Relaxed point defects in RuAlGa (Fdd2)

Each is one defect in a periodic cell, named by the atoms that it adds and removes. Nearby atoms may have rearranged, and its site needn't be the most stable one. Unless it was free, the lattice is the bulk crystal's, which may come from another functional.

Ga in place of one Ru atom (Al38Ga39Ru37, charge +4, atomic moments summing to 0.9 μB), relaxed in r2SCAN:
114
Lattice="-7.0512 8.7408 -4.0293 -2.3504 0 -12.0879 -11.7519 -4.3704 0" pbc="T T T"
Al -12.936 6.552 -15.498
Ga -14.088 4.37 -14.761
Ga -18.694 4.391 -14.691
Ru -10.55 6.627 -14.169
Ru -17.637 2.189 -14.101
Ru -12.926 2.19 -14.086
Al -14.116 0.021 -13.462
Al -11.742 4.394 -13.467
Al -7.051 4.37 -13.468
Al -16.397 4.367 -13.443
Ga -15.262 2.186 -12.731
Ga -10.581 2.201 -12.74
Ga -5.894 2.196 -12.725
Ga -12.948 6.579 -12.744
Ga -8.212 6.553 -12.747
Ga -14.087 -4.362 -12.068
Ru -16.456 0.016 -12.084
Ru -11.75 0.014 -12.059
Ru -7.056 0.003 -12.069
Ru -18.805 4.378 -12.081
Ru -14.085 4.381 -12.082
Ru -9.393 4.386 -12.09
Al -10.563 -2.17 -11.458
Al -10.572 6.564 -11.459
Al -15.314 -2.078 -11.388
Al -17.621 2.199 -11.446
Al -12.914 2.208 -11.444
Al -8.243 2.193 -11.442
Ga -14.08 0.041 -10.711
Ga -9.415 0.008 -10.72
Ga -16.436 4.381 -10.723
Ga -11.738 4.381 -10.732
Ga -7.051 4.381 -10.73
Ga -4.828 0 -10.642
Ru -12.945 -2.212 -10.108
Ru -8.228 -2.18 -10.067
Ru -15.281 2.199 -10.064
Ru -10.583 2.195 -10.058
Ru -5.881 2.195 -10.06
Ru -12.929 6.558 -10.068
Ru -8.229 6.559 -10.072
Al -18.788 4.366 -9.478
Al -16.449 0.015 -9.43
Al -11.752 -0.004 -9.423
Al -7.114 0.02 -9.4
Al -14.086 4.37 -9.446
Al -9.401 4.378 -9.441
Al -2.351 0.021 -9.288
Ga -10.564 -2.192 -8.71
Ga -17.629 2.18 -8.717
Ga -12.921 2.184 -8.71
Ga -8.25 2.202 -8.698
Ga -3.549 2.203 -8.696
Ga -10.583 6.554 -8.727
Ru -14.103 -0.001 -8.043
Ru -9.406 -0.003 -8.04
Ru -4.699 0 -8.046
Ru -16.45 4.36 -8.042
Ru -11.744 4.373 -8.038
Ru -7.049 4.37 -8.042
Al -12.934 -2.181 -7.42
Al -8.226 -2.179 -7.416
Al -15.261 2.188 -7.425
Al -10.586 2.18 -7.41
Al -5.888 2.189 -7.403
Al -8.24 6.54 -7.442
Al -12.929 6.55 -7.437
Ga -18.796 4.35 -6.808
Ga -11.755 -0.005 -6.694
Ga -7.058 -0.002 -6.681
Ga -14.057 4.37 -6.724
Ga -9.399 4.355 -6.703
Ga -4.696 4.378 -6.702
Ga -2.356 0.003 -6.647
Ru -10.581 -2.185 -6.03
Ru -17.632 2.212 -5.998
Ru -12.931 2.179 -6.025
Ru -8.235 2.178 -6.023
Ru -3.534 2.182 -6.029
Ru -10.578 6.548 -6.033
Al -16.334 4.346 -5.477
Al -14.094 -0.014 -5.403
Al -9.406 -0.007 -5.401
Al -4.712 -0.002 -5.408
Al -7.023 4.337 -5.416
Al -11.744 4.358 -5.4
Ga -8.259 6.463 -4.752
Ga -12.924 -2.199 -4.681
Ga -8.226 -2.192 -4.692
Ga -15.257 2.163 -4.68
Ga -10.582 2.17 -4.675
Ga -5.881 2.168 -4.674
Ga -12.929 6.552 -4.686
Ru -11.754 -0.023 -3.993
Ru -7.057 -0.011 -4.001
Ru -2.343 -0.001 -4.008
Ru -4.678 4.346 -4.012
Ru -14.097 4.366 -4.015
Ru -9.396 4.364 -4.005
Al -10.561 -2.188 -3.396
Al -12.917 2.18 -3.385
Al -8.234 2.176 -3.385
Al -3.538 2.162 -3.388
Al -5.825 6.468 -3.375
Ga -14.093 -0.025 -2.662
Ga -9.406 0.003 -2.664
Ga -4.752 -0.014 -2.687
Ga -7.066 4.349 -2.668
Ru -8.23 -2.182 -1.997
Ru -5.876 2.184 -1.996
Ru -12.903 -2.261 -1.923
Al -7.061 0.012 -1.361
Al -2.479 0.003 -1.444
Ga -10.526 -2.102 -0.691

Al in place of one Ru atom (Al39Ga38Ru37, charge +4, atomic moments summing to 0.9 μB), relaxed in r2SCAN:
114
Lattice="-7.0512 8.7408 -4.0293 -2.3504 0 -12.0879 -11.7519 -4.3704 0" pbc="T T T"
Al -12.942 6.554 -15.494
Ga -14.09 4.367 -14.763
Ga -18.695 4.372 -14.695
Ru -10.546 6.628 -14.171
Ru -17.634 2.183 -14.096
Ru -12.928 2.188 -14.087
Al -14.114 0.021 -13.468
Al -11.743 4.389 -13.467
Al -7.053 4.367 -13.468
Al -16.399 4.367 -13.444
Ga -15.265 2.188 -12.733
Ga -10.583 2.198 -12.741
Ga -5.9 2.196 -12.727
Ga -12.944 6.574 -12.745
Ga -8.21 6.551 -12.734
Al -14.099 -4.367 -12.086
Ru -16.458 0.016 -12.085
Ru -11.754 0.006 -12.062
Ru -7.055 0.003 -12.073
Ru -18.804 4.379 -12.08
Ru -14.085 4.381 -12.085
Ru -9.395 4.385 -12.088
Al -10.563 -2.177 -11.463
Al -10.577 6.561 -11.457
Al -15.325 -2.078 -11.396
Al -17.62 2.197 -11.44
Al -12.918 2.203 -11.446
Al -8.247 2.193 -11.443
Ga -14.086 0.037 -10.719
Ga -9.413 0.006 -10.725
Ga -4.81 0.009 -10.658
Ga -16.436 4.38 -10.726
Ga -11.742 4.378 -10.735
Ga -7.056 4.382 -10.731
Ru -12.962 -2.243 -10.132
Ru -8.231 -2.183 -10.067
Ru -15.283 2.198 -10.061
Ru -10.586 2.192 -10.059
Ru -5.888 2.198 -10.059
Ru -12.931 6.558 -10.068
Ru -8.231 6.561 -10.065
Al -18.789 4.368 -9.475
Al -16.454 0.015 -9.429
Al -11.757 -0.009 -9.434
Al -7.104 0.014 -9.408
Al -14.088 4.37 -9.448
Al -9.405 4.375 -9.441
Al -2.352 0.009 -9.29
Ga -10.566 -2.196 -8.713
Ga -17.632 2.184 -8.711
Ga -12.922 2.183 -8.714
Ga -8.248 2.197 -8.702
Ga -3.555 2.197 -8.696
Ga -10.587 6.551 -8.727
Ru -14.109 -0.005 -8.05
Ru -9.411 -0.006 -8.048
Ru -4.7 -0.004 -8.048
Ru -16.449 4.36 -8.046
Ru -11.744 4.371 -8.042
Ru -7.052 4.377 -8.037
Al -12.935 -2.183 -7.423
Al -8.227 -2.179 -7.419
Al -15.26 2.19 -7.426
Al -10.585 2.18 -7.415
Al -5.892 2.191 -7.405
Al -8.245 6.546 -7.437
Al -12.931 6.551 -7.437
Ga -18.799 4.361 -6.804
Ga -11.755 -0.006 -6.701
Ga -7.059 -0.001 -6.688
Ga -14.052 4.369 -6.729
Ga -9.402 4.356 -6.706
Ga -4.705 4.381 -6.697
Ga -2.358 0.004 -6.647
Ru -10.583 -2.187 -6.033
Ru -17.644 2.243 -5.965
Ru -12.933 2.174 -6.03
Ru -8.237 2.178 -6.026
Ru -3.537 2.182 -6.031
Ru -10.581 6.549 -6.033
Al -16.324 4.357 -5.482
Al -14.096 -0.015 -5.407
Al -9.406 -0.008 -5.407
Al -4.714 -0.003 -5.41
Al -7.031 4.34 -5.413
Al -11.746 4.356 -5.402
Ga -12.927 -2.196 -4.684
Ga -8.225 -2.19 -4.696
Ga -15.255 2.163 -4.674
Ga -10.583 2.168 -4.679
Ga -5.883 2.168 -4.678
Ga -8.267 6.47 -4.736
Ga -12.929 6.552 -4.69
Ru -11.753 -0.024 -4.001
Ru -7.057 -0.011 -4.009
Ru -2.345 -0.001 -4.014
Ru -4.683 4.347 -4.018
Ru -14.096 4.363 -4.019
Ru -9.395 4.364 -4.009
Al -10.561 -2.188 -3.405
Al -12.915 2.177 -3.385
Al -8.236 2.173 -3.388
Al -3.539 2.164 -3.391
Al -5.828 6.453 -3.352
Ga -14.091 -0.026 -2.665
Ga -9.406 0.002 -2.67
Ga -4.752 -0.011 -2.693
Ga -7.069 4.34 -2.666
Ru -8.228 -2.181 -2.001
Ru -5.878 2.183 -1.999
Ru -12.904 -2.263 -1.925
Al -7.058 0.01 -1.366
Al -2.478 0.004 -1.449
Ga -10.531 -2.106 -0.7

One Al vacancy (Al37Ga38Ru38, charge -3), relaxed in r2SCAN:
113
Lattice="-7.0512 8.7408 -4.0293 -2.3504 0 -12.0879 -11.7519 -4.3704 0" pbc="T T T"
Al -12.894 6.61 -15.463
Ga -14.097 4.39 -14.763
Ga -19.025 4.369 -14.608
Ru -17.637 2.207 -14.096
Ru -12.933 2.192 -14.094
Ru -10.598 6.49 -14.094
Al -14.104 0.009 -13.467
Al -16.481 4.387 -13.486
Al -11.752 4.368 -13.466
Al -7.09 4.44 -13.432
Ga -8.362 6.779 -12.811
Ga -15.294 2.199 -12.743
Ga -10.569 2.192 -12.747
Ga -5.886 2.199 -12.744
Ga -12.93 6.544 -12.749
Ru -16.452 0.008 -12.071
Ru -11.74 0.011 -12.085
Ru -7.065 0.004 -12.086
Ru -14.101 4.367 -12.069
Ru -9.393 4.37 -12.072
Ru -18.715 4.385 -12.026
Al -15.264 -2.175 -11.464
Al -17.666 2.181 -11.467
Al -12.928 2.188 -11.454
Al -10.601 6.55 -11.463
Al -10.61 -2.229 -11.43
Al -8.221 2.187 -11.448
Ga -14.1 0.011 -10.733
Ga -9.4 -0.009 -10.736
Ga -16.456 4.358 -10.73
Ga -11.752 4.369 -10.727
Ga -7.047 4.373 -10.723
Ga -4.479 0.008 -10.585
Ru -8.23 -2.181 -10.064
Ru -12.911 -2.111 -10.064
Ru -15.277 2.177 -10.054
Ru -10.579 2.187 -10.06
Ru -5.877 2.174 -10.072
Ru -8.241 6.564 -10.066
Ru -12.94 6.546 -10.045
Al -7.015 -0.012 -9.46
Al -16.407 -0.068 -9.409
Al -11.744 0.007 -9.436
Al -18.82 4.369 -9.433
Al -14.109 4.363 -9.43
Al -9.394 4.371 -9.442
Ga -3.391 1.955 -8.787
Ga -10.578 -2.173 -8.719
Ga -17.618 2.168 -8.731
Ga -12.933 2.178 -8.71
Ga -8.213 2.173 -8.719
Ga -10.573 6.555 -8.723
Ru -14.101 -0.006 -8.04
Ru -9.393 0.003 -8.043
Ru -4.779 -0.016 -8
Ru -16.452 4.363 -8.035
Ru -11.75 4.367 -8.043
Ru -7.044 4.363 -8.049
Al -12.903 -2.18 -7.432
Al -8.227 -2.185 -7.419
Al -15.279 2.181 -7.414
Al -10.572 2.187 -7.423
Al -5.836 2.191 -7.443
Al -12.924 6.557 -7.412
Al -8.221 6.562 -7.429
Ga -2.346 -0.002 -6.901
Ga -11.748 0.002 -6.699
Ga -7.042 0.011 -6.705
Ga -18.802 4.371 -6.689
Ga -14.11 4.371 -6.691
Ga -9.399 4.375 -6.702
Ga -4.684 4.361 -6.703
Ru -10.571 -2.175 -6.016
Ru -12.928 2.186 -6.031
Ru -8.234 2.19 -6.031
Ru -3.514 2.177 -6.036
Ru -5.872 6.547 -6.04
Ru -10.576 6.559 -6.033
Al -14.099 0.001 -5.408
Al -9.391 0.003 -5.405
Al -4.67 -0.005 -5.413
Al -16.454 4.375 -5.356
Al -11.75 4.378 -5.404
Al -7.046 4.371 -5.411
Ga -12.931 -2.187 -4.696
Ga -8.229 -2.19 -4.68
Ga -15.281 2.195 -4.672
Ga -10.582 2.187 -4.689
Ga -5.87 2.18 -4.694
Ga -12.929 6.559 -4.676
Ga -8.227 6.557 -4.681
Ru -18.8 4.372 -4.069
Ru -11.747 0.006 -4.013
Ru -7.044 0.002 -4.011
Ru -2.344 0.001 -4.015
Ru -14.079 4.376 -4.024
Ru -9.405 4.367 -4.026
Ru -4.696 4.372 -4.016
Al -10.582 -2.184 -3.384
Al -12.933 2.196 -3.386
Al -8.227 2.188 -3.399
Al -3.521 2.189 -3.397
Al -5.898 6.555 -3.403
Ga -14.119 0.012 -2.662
Ga -9.398 0.002 -2.668
Ga -4.689 0.005 -2.671
Ga -7.05 4.365 -2.676
Ru -12.939 -2.168 -2.008
Ru -8.233 -2.182 -2.001
Ru -5.875 2.2 -2.006
Al -7.042 0.004 -1.376
Al -2.349 0.008 -1.335
Ga -10.581 -2.18 -0.644
